Relaxed crystal structures

Zr5TiO2 (C2), relaxed in r2SCAN:
{"group": "C2", "cell": {"a": 9.519, "b": 5.653, "c": 5.13, "beta": 88.38}, "sites": [["Ti", "2a", 0, 0.34, 0], ["Zr", "4c", 0.1694, 0.8191, -0.0048], ["Zr", "2b", 0, 0.6328, 0.5], ["Zr", "4c", 0.166, 0.1514, 0.5076], ["O", "4c", 0.3344, 0.9829, 0.2427]]}

Zr3O (P6322), relaxed in PBEsol:
{"group": "P6_322", "cell": {"a": 5.585, "c": 5.155}, "sites": [["Zr", "6g", 0.3394, 0, 0], ["O", "2c", "1/3", "2/3", 0.25]]}

Zr5TiO2 (P2221), relaxed in r2SCAN:
{"group": "P222_1", "cell": {"a": 5.637, "b": 9.537, "c": 5.129}, "sites": [["Ti", "2a", 0.3628, 0, 0], ["Zr", "2b", 0.8392, 0.5, 0], ["Zr", "4e", 0.8328, 0.1614, -0.0072], ["Zr", "4e", 0.3319, 0.6748, -0.0022], ["O", "2c", 0, 0.3273, 0.25], ["O", "2d", 0.5, 0.8424, 0.25]]}

Zr3O (Cmc21), relaxed in r2SCAN:
{"group": "Cmc2_1", "cell": {"a": 3.247, "b": 17.13, "c": 5.18}, "sites": [["Zr", "4a", 0, 0.1137, 0.254], ["Zr", "4a", 0, 0.4448, 0.2465], ["Zr", "4a", 0, 0.7772, 0.25], ["O", "4a", 0, 0.6654, -0.0034]]}

HfZr2O (C2221), relaxed in r2SCAN:
{"group": "C222_1", "cell": {"a": 5.652, "b": 9.693, "c": 5.164}, "sites": [["Hf", "4a", 0.3438, 0, 0], ["Zr", "8c", 0.8327, 0.1683, -0.0007], ["O", "4b", 0, 0.3351, 0.25]]}

Zr5TiO2 (P21), relaxed in r2SCAN:
{"group": "P2_1", "cell": {"a": 5.555, "b": 5.129, "c": 9.691, "beta": 91.67}, "sites": [["Ti", "2a", 0.0755, 0, 0.9315], ["Zr", "2a", 0.0853, 0.0168, 0.2455], ["Zr", "2a", 0.5887, 0.0155, 0.757], ["Zr", "2a", 0.5749, 0.0101, 0.4225], ["Zr", "2a", 0.5879, 0.0101, 0.0815], ["Zr", "2a", 0.0795, 0.0005, 0.5863], ["O", "2a", 0.7555, 0.2589, 0.5869], ["O", "2a", 0.2427, 0.2581, 0.0774]]}

Zr5TiO2 (P2221), relaxed in PBEsol:
{"group": "P222_1", "cell": {"a": 5.568, "b": 9.433, "c": 5.094}, "sites": [["Ti", "2a", 0.3619, 0, 0], ["Zr", "2b", 0.8391, 0.5, 0], ["Zr", "4e", 0.8333, 0.1613, -0.0065], ["Zr", "4e", 0.3323, 0.6747, -0.002], ["O", "2c", 0, 0.3279, 0.25], ["O", "2d", 0.5, 0.8426, 0.25]]}

Zr5TiO2 (C2), relaxed in r2SCAN:
{"group": "C2", "cell": {"a": 9.54, "b": 5.651, "c": 6.079, "beta": 122.47}, "sites": [["Ti", "2a", 0, 0.35, 0], ["Zr", "4c", 0.1697, 0.822, 0.0034], ["Zr", "2b", 0, 0.1459, 0.5], ["Zr", "4c", 0.1738, 0.6566, 0.507], ["O", "4c", 0.2439, 0.4872, 0.2426]]}

Zr5TiO2 (Pmm2), relaxed in r2SCAN:
{"group": "Pmm2", "cell": {"a": 4.834, "b": 3.164, "c": 8.915}, "sites": [["Zr", "1a", 0, 0, 0], ["Zr", "1c", 0.5, 0, 0.4866], ["Ti", "1b", 0, 0.5, 0.3292], ["Zr", "1b", 0, 0.5, 0.6614], ["Zr", "1d", 0.5, 0.5, 0.1707], ["Zr", "1d", 0.5, 0.5, 0.8227], ["O", "1c", 0.5, 0, -0.0021], ["O", "1a", 0, 0, 0.4832]]}

Zr5TiO2 (Pmmm), relaxed in r2SCAN:
{"group": "Pmmm", "cell": {"a": 4.833, "b": 17.832, "c": 3.169}, "sites": [["Zr", "1a", 0, 0, 0], ["Zr", "1e", 0, 0.5, 0], ["Zr", "2o", 0.5, 0.2435, 0], ["Ti", "2p", 0.5, 0.0779, 0.5], ["Zr", "2n", 0, 0.1585, 0.5], ["Zr", "2n", 0, 0.3318, 0.5], ["Zr", "2p", 0.5, 0.4125, 0.5], ["O", "1b", 0.5, 0, 0], ["O", "2m", 0, 0.2444, 0], ["O", "1f", 0.5, 0.5, 0]]}

Zr3O (Pmma), relaxed in r2SCAN:
{"group": "Pmma", "cell": {"a": 8.665, "b": 3.2, "c": 5.137}, "sites": [["Zr", "2e", 0.25, 0, 0.2128], ["Zr", "4j", 0.0861, 0.5, 0.7349], ["O", "2a", 0, 0, 0]]}

Zr5TiO2 (Pmm2), relaxed in PBEsol:
{"group": "Pmm2", "cell": {"a": 4.761, "b": 3.138, "c": 8.855}, "sites": [["Zr", "1a", 0, 0, 0], ["Zr", "1c", 0.5, 0, 0.4866], ["Ti", "1b", 0, 0.5, 0.3294], ["Zr", "1b", 0, 0.5, 0.6612], ["Zr", "1d", 0.5, 0.5, 0.1707], ["Zr", "1d", 0.5, 0.5, 0.8225], ["O", "1c", 0.5, 0, -0.0021], ["O", "1a", 0, 0, 0.4826]]}
